Relaxed point defects in Al3Li3Sb2As4K6 (Ibam)

Each is one defect in a periodic cell, named by the atoms that it adds and removes. Nearby atoms may have rearranged, and its site needn't be the most stable one. Unless it was free, the lattice is the bulk crystal's, which may come from another functional.

One Sb vacancy (Al12As16K24Li12Sb7, charge -1), relaxed in r2SCAN+rVV10:
71
Lattice="-3.2155 -7.6184 -9.6277 -3.2155 7.6184 -9.6277 12.862 0 0" pbc="T T T"
Al -0.026 0.03 -17.504
Li 3.282 0.056 -17.481
Al 6.721 0.224 -17.493
Li -3.346 -0.013 -17.341
As 1.416 -1.361 -15.997
As -1.466 1.36 -15.96
As -4.975 -1.485 -15.866
As 4.975 1.425 -15.891
Li -3.254 -0.071 -14.375
Al -0.017 -0.012 -14.417
Li 3.218 0.028 -14.411
Al 6.426 -0.015 -14.427
K -1.502 -4.9 -13.038
K 4.986 -4.946 -12.918
K 1.763 -2.69 -12.894
As -1.436 -1.408 -12.863
As 4.978 -1.389 -12.869
As 1.408 1.372 -12.862
K -1.763 2.661 -12.879
K 1.461 4.933 -12.899
K 8.139 -2.751 -12.835
As 7.866 1.365 -12.839
K 4.701 2.702 -12.846
K 7.941 5.043 -12.831
Al -0.016 -0.02 -11.355
Li 3.202 -0.01 -11.36
Al 6.425 -0.021 -11.359
Li -3.232 -0.023 -11.343
Sb 4.662 -6.088 -9.63
K 1.237 -5.223 -9.636
K 8.144 -5.211 -9.624
K -1.73 -2.667 -9.62
K 4.706 -2.605 -9.636
Sb 1.458 -1.553 -9.637
Sb 7.907 -1.542 -9.617
Sb -1.499 1.48 -9.628
Sb 4.942 1.495 -9.628
K 1.695 2.613 -9.627
K 8.134 2.656 -9.627
K -1.538 5.078 -9.631
K 4.956 5.161 -9.63
Sb 1.634 6.234 -9.641
Sb 8.27 6.325 -9.621
Al -0.012 -0.028 -7.9
Li 3.21 -0.023 -7.912
Al 6.432 -0.011 -7.897
Li 9.63 -0.014 -7.899
K 1.758 -2.748 -6.443
K 8.161 -2.696 -6.352
As -1.452 -1.405 -6.395
As 5.004 -1.399 -6.393
As 1.441 1.349 -6.413
As 7.851 1.382 -6.393
K -1.743 2.669 -6.389
K 4.684 2.69 -6.395
K 1.443 4.959 -6.382
K 7.948 5.021 -6.407
K 4.969 -4.96 -6.348
K -1.488 -4.885 -6.192
Li 3.195 -0.063 -4.881
Al 0.006 -0.04 -4.83
Al 6.417 0.002 -4.842
Li 9.642 0.016 -4.843
As 1.466 -1.509 -3.399
As 11.415 1.383 -3.355
As 7.842 -1.351 -3.26
As 4.967 1.393 -3.306
Li 3.09 -0.022 -1.926
Al 6.404 0.046 -1.764
Li 9.706 0.05 -1.766
Al 0.295 0.205 -1.759

One Sb vacancy (Al24As32K48Li24Sb15, charge +3), relaxed in r2SCAN+rVV10:
143
Lattice="-9.6465 7.6184 9.6277 -9.6465 7.6184 -9.6277 -6.431 -15.2367 0" pbc="T T T"
Al -12.862 0.004 -7.88
Al -9.848 7.41 -7.639
As -17.45 -6.171 -6.399
K -11.084 -2.641 -6.353
As -14.301 -1.384 -6.37
As -11.428 1.374 -6.37
K -14.643 2.67 -6.367
K -8.181 2.652 -6.363
As -8.183 6.28 -6.379
K -14.268 -4.9 -6.256
K -17.546 -2.626 -6.349
K -11.522 4.804 -6.277
Al -9.651 -7.612 -4.805
Li -16.072 0.018 -4.805
Al -12.863 0.006 -4.808
Li -9.645 0.011 -4.804
Al -6.423 0.026 -4.811
Li -12.891 7.623 -4.788
Al -16.034 -7.567 -4.744
Li -12.805 -7.573 -4.715
As -11.081 -8.997 -3.265
As -8.22 -6.241 -3.268
K -20.974 -2.739 -3.283
K -8.173 -2.656 -3.256
As -11.431 -1.361 -3.257
As -4.979 -1.358 -3.256
As -20.745 1.421 -3.274
As -14.297 1.392 -3.27
As -7.859 1.395 -3.257
K -17.537 2.717 -3.269
As -17.491 6.264 -3.273
As -11.054 6.279 -3.286
As -14.627 9.023 -3.269
As -14.62 -6.201 -3.235
K -17.807 -4.901 -3.232
K -11.36 -4.878 -3.226
K -14.607 -2.637 -3.236
As -17.881 -1.353 -3.242
K -11.113 2.667 -3.244
K -4.715 2.718 -3.249
K -14.342 4.937 -3.247
K -7.892 4.923 -3.229
Li -22.334 -0.101 -1.973
Al -19.286 0.063 -1.756
Al -16.066 -7.592 -1.721
Li -12.841 -7.61 -1.712
Al -9.647 -7.612 -1.742
Li -6.438 -7.602 -1.746
Li -16.072 0.031 -1.734
Al -12.868 0.017 -1.737
Li -9.653 0.012 -1.734
Al -6.434 0.017 -1.738
Li -3.308 0.037 -1.748
Li -19.287 7.611 -1.746
Al -16.057 7.628 -1.746
Li -12.861 7.649 -1.731
K -8.104 -12.72 -0.001
K -11.362 -10.184 -0.001
K -4.939 -10.06 -0.001
Sb -8.159 -9.124 -0.001
Sb -17.553 -6.096 0
Sb -11.121 -6.126 0
Sb -4.697 -6.123 0
K -14.344 -5.001 0
K -7.93 -5.022 0
K -4.733 -2.563 0.001
K -17.624 -2.514 -0.001
K -11.155 -2.55 0
Sb -14.371 -1.467 0
Sb -7.91 -1.471 0.001
Sb -1.449 -1.417 -0.003
Sb -20.895 -1.339 0
Sb -17.833 1.521 -0.001
Sb -11.378 1.503 -0.001
Sb -4.932 1.52 -0.001
K -21.025 2.559 0
K -14.577 2.592 -0.001
K -8.155 2.575 -0.001
K -11.358 5.046 -0.003
K -17.781 5.07 -0.002
Sb -21.041 6.108 -0.001
Sb -8.162 6.143 -0.002
Sb -14.57 6.15 -0.001
Sb -17.56 9.097 0
K -20.784 10.175 0.001
K -14.366 10.222 0.001
K -17.581 12.6 -0.001
Al -16.066 -7.594 1.719
Li -12.842 -7.61 1.711
Al -9.647 -7.612 1.741
Li -6.438 -7.602 1.745
Li -16.072 0.031 1.733
Al -12.869 0.017 1.737
Li -9.653 0.013 1.734
Al -6.434 0.018 1.738
Li -3.307 0.038 1.748
Li -19.288 7.611 1.745
Al -16.057 7.627 1.746
Li -12.862 7.648 1.73
Al -19.286 0.062 1.755
Li -22.334 -0.102 1.972
As -14.621 -6.201 3.234
K -17.807 -4.902 3.231
K -11.36 -4.877 3.224
K -14.608 -2.637 3.235
As -17.881 -1.355 3.24
K -11.113 2.667 3.242
K -4.714 2.72 3.249
K -14.342 4.936 3.245
K -7.891 4.924 3.227
As -11.081 -8.996 3.264
As -8.22 -6.24 3.267
K -20.974 -2.739 3.279
K -8.173 -2.655 3.255
As -11.431 -1.361 3.256
As -4.978 -1.356 3.255
As -20.744 1.419 3.274
As -14.298 1.392 3.27
As -7.859 1.396 3.257
K -17.538 2.716 3.268
As -17.491 6.263 3.272
As -11.054 6.278 3.284
As -14.626 9.022 3.268
Al -16.035 -7.568 4.743
Li -12.806 -7.572 4.715
Al -9.651 -7.61 4.803
Li -16.073 0.017 4.804
Al -12.863 0.006 4.808
Li -9.644 0.012 4.803
Al -6.422 0.027 4.81
Li -12.892 7.621 4.787
K -14.268 -4.899 6.254
K -17.547 -2.627 6.348
K -11.523 4.805 6.278
As -17.452 -6.173 6.397
K -11.083 -2.64 6.352
As -14.301 -1.384 6.369
As -11.428 1.374 6.37
K -14.644 2.669 6.368
K -8.18 2.653 6.362
As -8.182 6.28 6.378
Al -9.849 7.409 7.637
Al -12.863 0.005 7.88

One Sb vacancy (Al24As32K48Li24Sb15, charge +1), relaxed in r2SCAN+rVV10:
143
Lattice="-9.6465 7.6184 9.6277 -9.6465 7.6184 -9.6277 -6.431 -15.2367 0" pbc="T T T"
Al -16.043 -7.617 -8.078
Al -12.87 -0.008 -7.881
As -17.421 -6.196 -6.498
As -8.195 6.3 -6.469
K -14.304 -4.929 -6.362
K -11.091 -2.654 -6.351
As -14.302 -1.39 -6.365
As -11.431 1.373 -6.372
K -14.604 2.697 -6.371
K -8.174 2.681 -6.376
K -11.367 4.95 -6.381
K -17.552 -2.65 -6.345
Al -16.047 -7.574 -4.886
Li -12.853 7.641 -4.852
Li -12.846 -7.589 -4.81
Al -9.657 -7.6 -4.818
Li -16.079 0.018 -4.807
Al -12.862 0.005 -4.811
Li -9.637 0.018 -4.807
Al -6.418 0.023 -4.806
As -11.086 -8.981 -3.274
As -14.634 -6.216 -3.292
As -8.223 -6.228 -3.27
K -17.806 -4.932 -3.298
K -11.392 -4.899 -3.254
K -21.017 -2.698 -3.26
K -14.618 -2.661 -3.258
K -8.169 -2.655 -3.254
As -11.428 -1.361 -3.256
As -4.982 -1.353 -3.255
As -14.297 1.392 -3.27
As -7.854 1.407 -3.262
K -17.541 2.713 -3.262
K -11.114 2.694 -3.267
K -14.311 4.958 -3.273
K -7.896 4.972 -3.294
As -17.491 6.256 -3.271
As -11.049 6.295 -3.322
As -14.626 9.019 -3.271
As -17.878 -1.354 -3.247
As -20.741 1.425 -3.249
K -4.667 2.703 -3.246
Al -16.066 -7.587 -1.764
Li -22.45 -0.041 -1.836
Li -12.848 7.645 -1.753
Li -12.86 -7.598 -1.744
Al -9.655 -7.602 -1.749
Li -6.44 -7.607 -1.746
Al -19.296 0.045 -1.744
Li -16.082 0.027 -1.734
Al -12.865 0.02 -1.74
Li -9.644 0.026 -1.736
Al -6.419 0.026 -1.738
Li -3.204 0 -1.715
Li -19.287 7.606 -1.744
Al -16.055 7.627 -1.75
K -8.085 -12.65 -0.001
K -11.369 -10.174 0
K -4.97 -10.153 0.001
Sb -8.172 -9.096 0.002
Sb -17.549 -6.107 0.001
Sb -11.131 -6.121 0.004
Sb -4.708 -6.143 0.001
K -14.352 -5.021 0.001
K -7.932 -5.032 0.002
K -11.149 -2.55 0.001
K -4.743 -2.585 0.001
K -17.612 -2.535 0.001
Sb -1.534 -1.581 0
Sb -14.364 -1.463 0.001
Sb -7.915 -1.46 0.001
Sb -20.847 -1.391 0.003
Sb -17.834 1.528 0.001
Sb -11.379 1.512 0.001
Sb -4.917 1.508 -0.002
K -21.087 2.528 0.002
K -14.583 2.589 0
K -8.138 2.591 -0.001
K -17.787 5.072 -0.001
K -11.345 5.07 -0.003
Sb -21.05 6.097 -0.001
Sb -14.567 6.147 -0.002
Sb -8.163 6.162 0
Sb -17.556 9.088 0
K -20.792 10.152 0.001
K -14.358 10.211 0.001
K -17.581 12.599 0.001
Li -12.861 -7.598 1.746
Li -6.44 -7.606 1.75
Al -19.295 0.045 1.748
Li -16.081 0.027 1.737
Al -12.865 0.019 1.742
Li -9.644 0.026 1.736
Al -6.419 0.028 1.737
Li -3.204 0.001 1.713
Li -19.288 7.606 1.744
Al -16.054 7.626 1.748
Al -16.066 -7.588 1.763
Al -9.655 -7.603 1.753
Li -22.445 -0.042 1.843
Li -12.848 7.643 1.751
As -17.877 -1.356 3.25
K -4.667 2.704 3.245
As -11.087 -8.98 3.277
As -14.635 -6.217 3.292
As -8.224 -6.226 3.274
K -17.807 -4.934 3.297
K -11.392 -4.9 3.257
K -21.017 -2.701 3.263
K -14.617 -2.661 3.257
K -8.169 -2.655 3.252
As -11.428 -1.362 3.257
As -4.981 -1.352 3.253
As -20.739 1.424 3.254
As -14.296 1.391 3.273
As -7.855 1.407 3.262
K -17.539 2.713 3.267
K -11.113 2.695 3.269
K -14.311 4.957 3.272
K -7.896 4.971 3.291
As -17.491 6.256 3.269
As -11.049 6.293 3.32
As -14.626 9.017 3.27
Li -12.847 -7.59 4.813
Al -9.658 -7.598 4.822
Li -16.078 0.016 4.81
Al -12.861 0.003 4.813
Li -9.637 0.017 4.807
Al -6.418 0.023 4.804
Li -12.854 7.64 4.85
Al -16.048 -7.575 4.885
K -17.553 -2.65 6.349
K -14.307 -4.93 6.363
K -11.091 -2.655 6.353
As -14.302 -1.391 6.366
As -11.431 1.372 6.374
K -14.604 2.696 6.372
K -8.175 2.681 6.373
K -11.369 4.949 6.379
As -17.423 -6.198 6.495
As -8.196 6.299 6.469
Al -12.871 -0.008 7.882
Al -16.045 -7.618 8.076

One Sb vacancy (Al24As32K48Li24Sb15, atomic moments summing to 0.4 μB), relaxed in r2SCAN+rVV10:
143
Lattice="-9.6465 7.6184 9.6277 -9.6465 7.6184 -9.6277 -6.431 -15.2367 0" pbc="T T T"
Al -15.897 -7.514 -7.911
Al -12.863 -0.005 -7.888
As -17.472 -6.2 -6.352
As -11.111 -6.213 -6.351
K -17.561 -2.675 -6.352
K -11.096 -2.672 -6.358
As -14.299 -1.388 -6.371
As -11.429 1.375 -6.373
K -14.594 2.701 -6.369
K -8.169 2.675 -6.36
K -11.35 4.992 -6.392
K -14.332 -4.919 -6.29
As -8.182 6.195 -6.315
Al -16.059 -7.61 -4.819
Li -12.862 -7.635 -4.776
Al -9.659 -7.609 -4.807
Li -16.081 0.009 -4.814
Al -12.86 -0.001 -4.816
Li -9.637 0.004 -4.811
Al -16.064 7.626 -4.814
Li -12.846 7.644 -4.81
As -11.07 -8.997 -3.255
As -8.212 -6.234 -3.264
K -17.814 -4.935 -3.253
K -21.046 -2.687 -3.269
K -8.162 -2.662 -3.255
As -11.428 -1.374 -3.26
As -4.974 -1.364 -3.262
As -14.295 1.384 -3.268
As -7.85 1.38 -3.257
K -17.55 2.696 -3.264
K -11.103 2.689 -3.27
K -4.654 2.676 -3.257
K -14.312 4.954 -3.263
As -17.501 6.242 -3.265
As -11.07 6.256 -3.27
As -14.642 9.005 -3.252
As -14.628 -6.231 -3.248
K -11.393 -4.929 -3.243
K -14.62 -2.659 -3.244
As -17.884 -1.354 -3.247
K -7.89 4.925 -3.234
Li -22.575 -0.019 -1.862
Al -19.325 0.039 -1.755
Al -16.072 -7.608 -1.743
Li -12.855 -7.62 -1.728
Al -9.632 -7.623 -1.742
Li -6.426 -7.616 -1.737
Li -16.096 0.025 -1.732
Al -12.862 0.011 -1.744
Li -9.634 0.005 -1.736
Al -6.401 0.012 -1.739
Li -3.157 0.029 -1.75
Li -19.296 7.612 -1.736
Al -16.073 7.62 -1.74
Li -12.858 7.629 -1.736
K -7.973 -12.761 -0.001
K -11.34 -10.199 0
K -4.938 -10.23 0.002
Sb -8.138 -9.129 0
Sb -17.566 -6.116 0.002
Sb -11.113 -6.138 -0.001
Sb -4.691 -6.12 0.001
K -14.356 -5.043 0.002
K -7.917 -5.031 -0.002
K -11.144 -2.553 -0.001
K -17.639 -2.53 0
K -4.652 -2.522 0.002
Sb -14.365 -1.468 0
Sb -7.887 -1.48 0.001
Sb -20.874 -1.38 0
Sb -1.404 -1.383 0.001
Sb -17.866 1.527 0.002
Sb -11.372 1.494 0.001
Sb -4.903 1.501 0.001
K -21.178 2.469 0.002
K -14.589 2.571 0.001
K -8.13 2.562 0
K -17.798 5.058 0.001
K -11.358 5.055 0
Sb -21.041 6.089 0.001
Sb -14.589 6.131 0.002
Sb -8.158 6.132 0
Sb -17.576 9.095 0.002
K -20.792 10.239 0.002
K -14.38 10.217 0.002
K -17.585 12.642 0.002
Al -16.072 -7.611 1.745
Li -12.855 -7.619 1.728
Al -9.631 -7.622 1.741
Li -6.426 -7.614 1.737
Li -16.097 0.022 1.733
Al -12.863 0.011 1.745
Li -9.634 0.005 1.737
Al -6.402 0.014 1.741
Li -19.295 7.611 1.739
Al -16.073 7.618 1.743
Li -12.857 7.627 1.739
Al -19.326 0.039 1.754
Li -3.157 0.031 1.753
Li -22.578 -0.016 1.86
K -11.393 -4.928 3.242
K -14.62 -2.66 3.245
As -17.887 -1.358 3.246
K -7.89 4.924 3.234
As -11.069 -8.994 3.254
As -14.628 -6.233 3.251
As -8.211 -6.231 3.262
K -17.815 -4.938 3.256
K -21.048 -2.687 3.268
K -8.161 -2.659 3.257
As -11.429 -1.373 3.26
As -4.973 -1.361 3.265
As -14.298 1.382 3.27
As -7.85 1.381 3.259
K -17.551 2.693 3.265
K -11.105 2.689 3.272
K -4.654 2.68 3.257
K -14.313 4.951 3.265
As -17.501 6.239 3.267
As -11.07 6.252 3.271
As -14.642 9.002 3.256
Al -16.059 -7.613 4.822
Li -12.861 -7.635 4.776
Al -9.658 -7.606 4.806
Li -16.083 0.005 4.814
Al -12.861 -0.001 4.818
Li -9.638 0.005 4.813
Al -16.064 7.623 4.816
Li -12.845 7.639 4.813
K -14.332 -4.92 6.291
As -8.182 6.194 6.317
As -17.472 -6.203 6.354
As -11.11 -6.213 6.351
K -17.564 -2.677 6.353
K -11.097 -2.671 6.359
As -14.299 -1.389 6.372
As -11.431 1.375 6.375
K -14.596 2.7 6.37
K -8.17 2.676 6.364
K -11.351 4.991 6.396
Al -15.895 -7.516 7.915
Al -12.864 -0.005 7.889

One Sb vacancy (Al24As32K48Li24Sb15, charge +2, atomic moments summing to 0.3 μB), relaxed in r2SCAN+rVV10:
143
Lattice="-9.6465 7.6184 9.6277 -9.6465 7.6184 -9.6277 -6.431 -15.2367 0" pbc="T T T"
Al -12.865 -0.001 -7.882
Al -9.735 7.507 -7.802
As -17.447 -6.188 -6.426
K -11.088 -2.651 -6.355
K -17.551 -2.637 -6.351
As -14.3 -1.387 -6.369
As -11.428 1.376 -6.371
K -14.626 2.679 -6.367
K -8.176 2.659 -6.367
As -8.185 6.275 -6.404
K -14.289 -4.916 -6.317
K -11.446 4.876 -6.329
Al -16.045 -7.578 -4.802
Li -12.831 -7.587 -4.763
Al -9.655 -7.61 -4.812
Li -16.075 0.014 -4.807
Al -12.861 0.004 -4.81
Li -9.639 0.011 -4.806
Al -6.418 0.021 -4.809
Li -12.877 7.627 -4.811
As -11.085 -8.992 -3.269
As -14.63 -6.211 -3.263
As -8.223 -6.239 -3.27
K -17.808 -4.916 -3.257
K -20.998 -2.716 -3.27
K -8.168 -2.661 -3.254
As -11.427 -1.364 -3.259
As -4.976 -1.36 -3.256
As -20.746 1.417 -3.262
As -14.296 1.388 -3.269
As -7.852 1.396 -3.258
K -17.54 2.709 -3.263
K -11.112 2.675 -3.251
K -14.328 4.942 -3.258
K -7.893 4.939 -3.252
As -17.49 6.258 -3.273
As -11.054 6.278 -3.298
As -14.626 9.019 -3.269
K -11.376 -4.895 -3.239
K -14.61 -2.649 -3.245
As -17.88 -1.358 -3.245
K -4.692 2.71 -3.247
Li -22.402 -0.061 -1.896
Al -16.067 -7.595 -1.74
Li -12.852 -7.608 -1.727
Al -9.651 -7.612 -1.744
Li -6.438 -7.607 -1.744
Al -19.294 0.048 -1.75
Li -16.077 0.026 -1.733
Al -12.864 0.014 -1.739
Li -9.644 0.014 -1.735
Al -6.421 0.018 -1.738
Li -3.254 0.024 -1.741
Li -19.288 7.609 -1.744
Al -16.057 7.625 -1.747
Li -12.858 7.643 -1.739
K -8.062 -12.705 -0.001
K -11.365 -10.186 -0.001
K -4.944 -10.119 0
Sb -8.163 -9.12 0
Sb -17.551 -6.105 0
Sb -11.128 -6.127 0
Sb -4.702 -6.13 0.001
K -14.35 -5.013 0
K -7.932 -5.03 0
K -11.148 -2.554 0
K -4.731 -2.569 0
K -17.617 -2.526 0
Sb -14.365 -1.467 0.001
Sb -7.903 -1.469 0
Sb -1.477 -1.48 -0.001
Sb -20.868 -1.377 0
Sb -17.838 1.523 0
Sb -11.374 1.503 0
Sb -4.914 1.512 -0.001
K -21.068 2.541 0.001
K -14.58 2.585 0
K -8.14 2.577 -0.001
K -17.786 5.066 -0.001
K -11.354 5.054 -0.003
Sb -21.044 6.102 -0.001
Sb -14.571 6.142 -0.001
Sb -8.163 6.147 -0.001
Sb -17.557 9.094 0
K -20.787 10.163 0
K -14.362 10.215 0
K -17.574 12.607 -0.001
Al -16.067 -7.595 1.738
Li -12.852 -7.607 1.727
Al -9.65 -7.611 1.745
Li -6.438 -7.606 1.745
Li -16.077 0.026 1.734
Al -12.864 0.015 1.74
Li -9.644 0.014 1.734
Al -6.421 0.02 1.736
Li -3.253 0.025 1.739
Li -19.288 7.608 1.743
Al -16.056 7.623 1.746
Li -12.858 7.642 1.737
Al -19.294 0.048 1.75
Li -22.401 -0.062 1.896
K -11.377 -4.895 3.239
K -14.61 -2.65 3.246
As -17.88 -1.359 3.245
K -4.691 2.711 3.245
As -11.085 -8.991 3.269
As -14.631 -6.212 3.262
As -8.223 -6.238 3.27
K -17.808 -4.917 3.256
K -20.998 -2.717 3.27
K -8.167 -2.66 3.254
As -11.427 -1.364 3.258
As -4.975 -1.358 3.254
As -20.745 1.416 3.264
As -14.296 1.387 3.27
As -7.852 1.397 3.257
K -17.54 2.709 3.265
K -11.112 2.675 3.251
K -14.329 4.94 3.255
K -7.892 4.939 3.25
As -17.49 6.257 3.271
As -11.054 6.277 3.296
As -14.626 9.017 3.268
Al -16.046 -7.579 4.8
Li -12.83 -7.586 4.763
Al -9.656 -7.608 4.813
Li -16.075 0.013 4.807
Al -12.861 0.003 4.811
Li -9.639 0.012 4.805
Al -6.418 0.022 4.807
Li -12.877 7.625 4.809
K -14.29 -4.917 6.317
K -11.447 4.875 6.328
As -17.449 -6.19 6.424
K -11.088 -2.651 6.355
K -17.552 -2.638 6.352
As -14.3 -1.387 6.369
As -11.429 1.375 6.372
K -14.627 2.678 6.368
K -8.176 2.66 6.366
As -8.185 6.275 6.403
Al -9.736 7.506 7.8
Al -12.866 0 7.883

One Sb vacancy (Al12As16K24Li12Sb7, charge +3), loosely relaxed in HSE06:
71
Lattice="-3.2155 -7.6184 -9.6277 -3.2155 7.6184 -9.6277 12.862 0 0" pbc="T T T"
Li 3.126 0.044 -17.515
Al 0.006 0.056 -17.514
Al 6.199 -0.231 -17.264
Li -3.026 -0.11 -17.285
As 1.425 -1.351 -16.025
As -4.969 -1.323 -16.024
As -1.438 1.405 -15.982
As 5.057 1.446 -16.036
Li -3.161 0.032 -14.352
Al 0.001 -0.004 -14.433
Li 3.168 -0.012 -14.421
Al 6.466 0.051 -14.386
K -1.423 -4.941 -12.988
K 7.769 4.825 -12.954
K 4.941 -4.899 -12.869
K 1.746 -2.661 -12.886
K 8.178 -2.645 -12.877
As -1.43 -1.393 -12.894
As 5.019 -1.334 -12.929
As 1.43 1.364 -12.898
As 7.882 1.391 -12.867
K -1.712 2.689 -12.856
K 4.658 2.656 -12.851
K 1.55 4.882 -12.907
Li -3.215 0.004 -11.352
Al 0.005 -0.008 -11.371
Li 3.209 0.002 -11.36
Al 6.435 0.005 -11.346
Sb 4.69 -6.104 -9.628
K 1.5 -5.058 -9.632
K 7.945 -5.081 -9.629
K 4.712 -2.57 -9.628
K -1.736 -2.437 -9.628
Sb 1.46 -1.515 -9.634
Sb 7.906 -1.499 -9.629
Sb -1.476 1.456 -9.63
Sb 4.961 1.478 -9.625
K 1.709 2.609 -9.644
K 8.162 2.566 -9.614
K -1.494 4.974 -9.629
K 4.856 5.065 -9.629
Sb 8.195 6.224 -9.629
Sb 1.625 6.287 -9.629
Al 0.015 0.004 -7.91
Li 3.223 -0.012 -7.919
Al 6.433 -0.002 -7.887
Li 9.632 0.01 -7.883
K 4.927 -4.894 -6.371
K 1.778 -2.665 -6.388
K 8.145 -2.639 -6.366
As 5.004 -1.364 -6.354
As 1.445 1.388 -6.392
As 7.87 1.367 -6.354
K -1.747 2.677 -6.408
K 4.695 2.667 -6.397
K 1.551 4.888 -6.37
K -1.407 -4.952 -6.286
As -1.411 -1.364 -6.339
K 7.779 4.814 -6.288
Al 0.035 0.035 -4.878
Li 3.269 0.041 -4.902
Al 6.429 0.008 -4.817
Li 9.6 -0.013 -4.838
As 4.996 1.416 -3.266
As 7.856 -1.352 -3.232
As 1.462 -1.317 -3.231
As 11.483 1.428 -3.228
Al -0.23 -0.229 -1.988
Li 3.406 -0.107 -1.973
Li 9.553 0.035 -1.738
Al 6.436 0.057 -1.743

One Sb vacancy (Al12As16K24Li12Sb7, charge +2, atomic moments summing to 0.3 μB), relaxed in HSE06:
71
Lattice="-3.2155 -7.6184 -9.6277 -3.2155 7.6184 -9.6277 12.862 0 0" pbc="T T T"
Al 6.32 -0.122 -17.45
Al 0.003 0.044 -17.518
Li 3.165 0.028 -17.528
Li -3.105 -0.065 -17.362
As -4.981 -1.33 -16.053
As 5.057 1.419 -16.067
As 1.423 -1.352 -16.019
As -1.441 1.401 -15.992
Li -3.179 0.022 -14.398
Al -0.004 -0.002 -14.44
Li 3.181 -0.006 -14.443
Al 6.454 0.037 -14.445
K -1.444 -4.952 -12.922
K 4.948 -4.909 -12.876
K 1.749 -2.663 -12.893
K 8.175 -2.643 -12.895
As -1.432 -1.387 -12.892
As 5.015 -1.34 -12.941
As 1.426 1.365 -12.897
As 7.872 1.381 -12.896
K -1.728 2.679 -12.863
K 4.679 2.66 -12.879
K 1.522 4.906 -12.891
K 7.844 4.889 -12.915
Li -3.216 0.002 -11.365
Al 0.002 -0.009 -11.368
Li 3.207 -0.001 -11.371
Al 6.433 0.003 -11.373
Sb 4.69 -6.11 -9.63
K 1.458 -5.072 -9.629
K 7.982 -5.074 -9.632
K 4.708 -2.569 -9.634
K -1.739 -2.494 -9.623
Sb 1.457 -1.506 -9.629
Sb 7.902 -1.485 -9.635
Sb -1.472 1.449 -9.622
Sb 4.957 1.463 -9.632
K 1.711 2.597 -9.633
K 8.155 2.555 -9.624
K -1.498 4.981 -9.626
K 4.862 5.048 -9.63
Sb 8.155 6.151 -9.628
Sb 1.647 6.257 -9.628
Al 0.011 -0.002 -7.887
Li 3.219 -0.012 -7.901
Al 6.431 -0.003 -7.886
Li 9.634 0.003 -7.877
K 4.942 -4.911 -6.376
K 1.768 -2.661 -6.365
K 8.155 -2.649 -6.363
As 5.002 -1.367 -6.354
As 1.438 1.376 -6.365
As 7.863 1.367 -6.353
K -1.744 2.664 -6.38
K 4.698 2.671 -6.388
K 1.524 4.907 -6.372
K -1.436 -4.949 -6.337
As -1.414 -1.364 -6.328
K 7.846 4.884 -6.339
Li 3.255 0.029 -4.856
Al 0.024 0.023 -4.818
Al 6.425 0.005 -4.81
Li 9.611 -0.01 -4.814
As 4.99 1.406 -3.256
As 7.854 -1.355 -3.237
As 1.451 -1.329 -3.204
As 11.484 1.408 -3.2
Li 3.324 -0.064 -1.891
Al -0.111 -0.122 -1.807
Al 6.433 0.045 -1.737
Li 9.592 0.019 -1.729

One Sb vacancy (Al12As16K24Li12Sb7, charge -1), relaxed in HSE06:
71
Lattice="-3.2155 -7.6184 -9.6277 -3.2155 7.6184 -9.6277 12.862 0 0" pbc="T T T"
Al -0.024 0.036 -17.509
Li 3.282 0.062 -17.482
Al 6.723 0.222 -17.491
Li -3.349 -0.013 -17.329
As 1.411 -1.352 -16.003
As -1.463 1.35 -15.963
As -4.977 -1.478 -15.861
As 4.98 1.413 -15.892
Li -3.253 -0.075 -14.37
Al -0.018 -0.017 -14.417
Li 3.22 0.029 -14.41
Al 6.428 -0.014 -14.423
K 4.984 -4.948 -12.919
K 8.137 -2.753 -12.85
K 1.761 -2.688 -12.899
As -1.433 -1.406 -12.856
As 4.982 -1.38 -12.863
As 1.405 1.356 -12.859
K -1.762 2.664 -12.895
K 4.704 2.699 -12.861
K 1.457 4.938 -12.911
As 7.864 1.357 -12.835
K 7.949 5.055 -12.824
Al -0.021 -0.018 -11.35
Li 3.202 -0.012 -11.357
Al 6.428 -0.021 -11.352
Li -3.23 -0.019 -11.342
Sb 4.643 -6.112 -9.634
K 1.242 -5.23 -9.64
K 8.124 -5.213 -9.622
K -1.741 -2.658 -9.62
K 4.698 -2.626 -9.635
Sb 1.442 -1.536 -9.646
Sb 7.914 -1.532 -9.629
Sb -1.496 1.464 -9.62
Sb 4.946 1.474 -9.619
K 1.701 2.613 -9.626
K 8.144 2.66 -9.629
K -1.53 5.072 -9.632
K 4.972 5.162 -9.629
Sb 1.641 6.273 -9.634
Sb 8.279 6.366 -9.615
Al -0.016 -0.028 -7.906
Li 3.206 -0.029 -7.914
Al 6.436 -0.021 -7.903
Li 9.629 -0.017 -7.901
K 1.76 -2.748 -6.423
As -1.451 -1.398 -6.399
As 5.008 -1.388 -6.394
As 1.437 1.343 -6.423
As 7.845 1.371 -6.398
K -1.741 2.675 -6.372
K 4.686 2.683 -6.385
K 1.442 4.959 -6.375
K 7.957 5.035 -6.411
K 4.973 -4.96 -6.344
K 8.156 -2.699 -6.344
K -1.492 -4.889 -6.178
Li 3.193 -0.062 -4.885
Al 0.008 -0.041 -4.835
Al 6.414 0.004 -4.84
Li 9.643 0.019 -4.844
As 1.465 -1.505 -3.405
As 11.419 1.376 -3.357
K 1.711 2.714 -3.427
As 7.838 -1.337 -3.257
As 4.968 1.385 -3.3
Li 3.086 -0.025 -1.937
Al 6.404 0.049 -1.759
Li 9.708 0.054 -1.765
Al 0.294 0.196 -1.763
